Relaxed structures: P63/mmc C(0001) on Fm-3m MgSe(100)

15 cells of C(0001) on 5 of MgSe(100), with [25-70] along [01-3]; the film is strained by −0.7% and −4.5% in the plane and −0.6% along its normal. The learned potential PET-MAD placed the film on the substrate, for up to three pairs of terminations. DFT then relaxed up to 6 Å on each side of the interface, with the rest of the substrate held and the rest of the film rigid, and the same atoms of each slab alone.

The interface (C120Mg35Se35), relaxed in r2SCAN+rVV10:
190
Lattice="3.8544 7.7089 0 -7.7089 3.8544 0 0 0 44.8" pbc="T T F"
Se -1.921 1.92 7.103
Se -5.775 5.774 7.103
Se -1.921 5.774 7.103
Se 1.933 5.774 7.103
Se -1.921 9.629 7.103
Mg -3.849 3.851 7.317
Mg 0.005 3.851 7.317
Mg -3.849 7.705 7.317
Mg 0.005 7.705 7.317
Mg -3.849 11.56 7.317
Mg -1.926 1.928 9.84
Mg -5.781 5.783 9.84
Mg -1.926 5.783 9.84
Mg 1.928 5.783 9.84
Mg -1.926 9.637 9.84
Se -3.856 3.852 9.947
Se -0.002 3.852 9.947
Se -3.856 7.706 9.947
Se -0.002 7.706 9.947
Se 3.853 7.706 9.947
Mg 0 0 12.635
Se -1.927 1.927 12.635
Mg -3.854 3.854 12.635
Mg 0 3.854 12.635
Se -5.782 5.782 12.635
Se -1.927 5.782 12.635
Se 1.927 5.782 12.635
Mg -3.854 7.709 12.635
Mg 0 7.709 12.635
Se -1.927 9.636 12.635
Se 0 0 15.36
Mg -1.927 1.927 15.36
Se -3.854 3.854 15.36
Se 0 3.854 15.36
Mg -5.782 5.782 15.36
Mg -1.927 5.782 15.36
Mg 1.927 5.782 15.36
Se -3.854 7.709 15.36
Se 0 7.709 15.36
Mg -1.927 9.636 15.36
Mg 0 0 18.086
Se -1.927 1.927 18.086
Mg -3.854 3.854 18.086
Mg 0 3.854 18.086
Se -5.782 5.782 18.086
Se -1.927 5.782 18.086
Se 1.927 5.782 18.086
Mg -3.854 7.709 18.086
Mg 0 7.709 18.086
Se -1.927 9.636 18.086
Se 0 0 20.801
Se -3.855 3.854 20.802
Se 0 3.854 20.801
Se -3.854 7.709 20.802
Se 0 7.709 20.801
Mg -1.928 1.927 20.892
Mg -5.781 5.782 20.892
Mg -1.928 5.781 20.892
Mg 1.927 5.781 20.892
Mg -1.927 9.636 20.892
Mg -0.001 0.002 23.426
Mg -3.855 3.853 23.429
Mg -0.001 3.854 23.427
Mg -3.854 7.71 23.43
Mg 0.001 7.707 23.427
Se -5.781 5.783 23.649
Se -1.928 5.78 23.65
Se 1.927 5.782 23.65
Se -1.928 1.927 23.651
Se -1.928 9.636 23.652
C -0.839 0.476 27.249
C 0.706 2.279 27.24
C -0.309 3.224 27.247
C -3.922 3.305 27.225
C -2.623 3.736 27.242
C -6.235 3.82 27.225
C -4.937 4.252 27.219
C -0.068 4.59 27.249
C -7.25 4.766 27.233
C -2.378 5.1 27.243
C -4.692 5.618 27.228
C -3.391 6.047 27.227
C -5.705 6.564 27.236
C 2.774 6.82 27.246
C -0.839 6.904 27.245
C -3.15 7.414 27.218
C -5.463 7.929 27.239
C -1.853 7.852 27.232
C -4.165 8.361 27.22
C -1.609 9.217 27.237
C -0.309 9.647 27.236
C -3.921 9.729 27.23
C -2.622 10.163 27.232
C -1.852 1.425 27.256
C -1.608 2.79 27.254
C 1.232 5.021 27.251
C -1.081 5.537 27.251
C 1.475 6.387 27.256
C 0.461 7.334 27.251
C 0.705 8.699 27.25
C -0.789 0.509 30.564
C -0.544 1.877 30.565
C 0.754 2.308 30.562
C -2.855 2.39 30.563
C -1.559 2.823 30.566
C -5.168 2.905 30.555
C -3.87 3.338 30.557
C 0.998 3.675 30.563
C -6.184 3.85 30.555
C -1.313 4.189 30.566
C -0.017 4.622 30.566
C -3.626 4.705 30.557
C -2.328 5.134 30.559
C -5.94 5.216 30.555
C 2.54 5.475 30.562
C -4.644 5.649 30.556
C 0.228 5.989 30.567
C 1.524 6.421 30.567
C -2.086 6.501 30.559
C -0.789 6.935 30.564
C -4.4 7.016 30.555
C -3.103 7.447 30.555
C 1.769 7.787 30.567
C -5.414 7.963 30.561
C -0.545 8.302 30.56
C 0.752 8.733 30.566
C -2.858 8.813 30.556
C -1.561 9.247 30.557
C -3.871 9.761 30.558
C -3.626 11.127 30.56
C -0.901 0.473 33.854
C 0.393 0.905 33.854
C -1.919 1.419 33.854
C 0.641 2.272 33.854
C -1.672 2.786 33.854
C -0.378 3.217 33.854
C -3.985 3.3 33.854
C -2.69 3.731 33.854
C -6.297 3.814 33.854
C -5.003 4.245 33.854
C -0.13 4.585 33.854
C 1.164 5.016 33.854
C -2.443 5.099 33.854
C -1.149 5.53 33.854
C -4.756 5.612 33.854
C -3.461 6.044 33.854
C 1.412 6.383 33.854
C -5.774 6.558 33.854
C 2.706 6.815 33.854
C -0.901 6.897 33.854
C 0.393 7.329 33.854
C -3.214 7.411 33.854
C -1.919 7.843 33.854
C -5.526 7.925 33.854
C -4.232 8.357 33.854
C 0.641 8.696 33.854
C -1.672 9.21 33.854
C -0.378 9.642 33.854
C -3.985 9.724 33.854
C -2.69 10.155 33.854
C -0.721 1.806 37.437
C 0.574 2.238 37.437
C -3.034 2.32 37.437
C -5.346 2.834 37.437
C -1.739 2.752 37.437
C -4.051 3.266 37.437
C 0.821 3.605 37.437
C -6.364 3.78 37.437
C -1.492 4.119 37.437
C -3.804 4.633 37.437
C -0.197 4.551 37.437
C -6.117 5.147 37.437
C -2.51 5.065 37.437
C 2.363 5.404 37.437
C -4.822 5.579 37.437
C 0.05 5.918 37.437
C 1.345 6.349 37.437
C -2.263 6.432 37.437
C -4.575 6.946 37.437
C -0.968 6.863 37.437
C -3.28 7.377 37.437
C 1.592 7.717 37.437
C -5.593 7.891 37.437
C 2.887 8.148 37.437
C -0.721 8.231 37.437
C -3.034 8.744 37.437
C 0.574 8.662 37.437
C -1.739 9.176 37.437
C -4.051 9.69 37.437
C -3.804 11.057 37.437

The strained slab of P63/mmc C(0001) alone (C120), relaxed in r2SCAN+rVV10:
120
Lattice="3.8544 7.7089 0 -7.7089 3.8544 0 0 0 24" pbc="T T F"
C -0.851 0.528 7.135
C 0.448 0.959 7.135
C -1.867 1.474 7.135
C 0.692 2.324 7.135
C -1.619 2.839 7.136
C -0.321 3.273 7.134
C -3.935 3.356 7.135
C -2.635 3.786 7.135
C -6.246 3.866 7.135
C -4.948 4.303 7.135
C -0.078 4.639 7.136
C 1.22 5.075 7.134
C -2.392 5.153 7.136
C -1.092 5.587 7.135
C -4.706 5.669 7.135
C -3.407 6.098 7.135
C 1.461 6.441 7.134
C -5.72 6.614 7.135
C 2.76 6.871 7.134
C -0.849 6.954 7.135
C 0.449 7.388 7.135
C -3.165 7.464 7.135
C -1.866 7.898 7.135
C -5.477 7.98 7.135
C -4.178 8.412 7.134
C 0.689 8.753 7.136
C -1.621 9.264 7.135
C -0.324 9.699 7.135
C -3.935 9.778 7.135
C -2.637 10.209 7.135
C -0.694 0.572 10.435
C -0.455 1.94 10.435
C 0.842 2.371 10.435
C -2.767 2.451 10.435
C -1.47 2.886 10.435
C -5.076 2.968 10.435
C -3.779 3.401 10.435
C 1.088 3.737 10.435
C -6.089 3.917 10.435
C -1.221 4.252 10.435
C 0.076 4.687 10.435
C -3.531 4.767 10.435
C -2.234 5.2 10.435
C -5.847 5.283 10.435
C 2.634 5.536 10.435
C -4.548 5.711 10.435
C 0.323 6.053 10.435
C 1.621 6.484 10.435
C -1.992 6.567 10.435
C -0.694 6.997 10.435
C -4.31 7.079 10.435
C -3.011 7.509 10.435
C 1.862 7.851 10.435
C -5.324 8.025 10.435
C -0.455 8.364 10.435
C 0.843 8.793 10.435
C -2.766 8.875 10.435
C -1.47 9.311 10.435
C -3.778 9.825 10.435
C -3.532 11.191 10.435
C -0.804 0.543 13.719
C -1.822 1.488 13.719
C 0.738 2.341 13.719
C -1.575 2.855 13.719
C -0.28 3.287 13.719
C -3.888 3.369 13.719
C -2.593 3.801 13.719
C -6.2 3.883 13.719
C -4.906 4.315 13.719
C -0.033 4.654 13.719
C -7.219 4.829 13.719
C 1.261 5.086 13.719
C -2.346 5.168 13.719
C -1.051 5.599 13.719
C -4.658 5.682 13.719
C -3.364 6.113 13.719
C 1.509 6.453 13.719
C -5.677 6.627 13.719
C 2.803 6.884 13.719
C -0.804 6.967 13.719
C 0.49 7.398 13.719
C -3.117 7.481 13.719
C -1.822 7.912 13.719
C -5.429 7.995 13.719
C -4.135 8.426 13.719
C 0.738 8.765 13.719
C -1.575 9.279 13.719
C -0.281 9.711 13.719
C -3.888 9.793 13.719
C -2.593 10.225 13.719
C -0.871 0.509 17.302
C -0.624 1.876 17.302
C 0.671 2.307 17.302
C -2.937 2.39 17.302
C -1.642 2.821 17.302
C -5.249 2.904 17.302
C -3.954 3.335 17.302
C 0.918 3.675 17.302
C -6.267 3.849 17.302
C -1.395 4.188 17.302
C -0.1 4.62 17.302
C -3.707 4.702 17.302
C -2.412 5.134 17.302
C -6.02 5.216 17.302
C 2.46 5.473 17.302
C -4.725 5.648 17.302
C 0.147 5.987 17.302
C 1.442 6.419 17.302
C -2.166 6.501 17.302
C -0.871 6.933 17.302
C -4.478 7.015 17.302
C -3.183 7.447 17.302
C 1.689 7.786 17.302
C -5.496 7.961 17.302
C -0.624 8.3 17.302
C 0.671 8.731 17.302
C -2.937 8.814 17.302
C -1.642 9.245 17.302
C -3.954 9.759 17.302
C -3.707 11.126 17.302
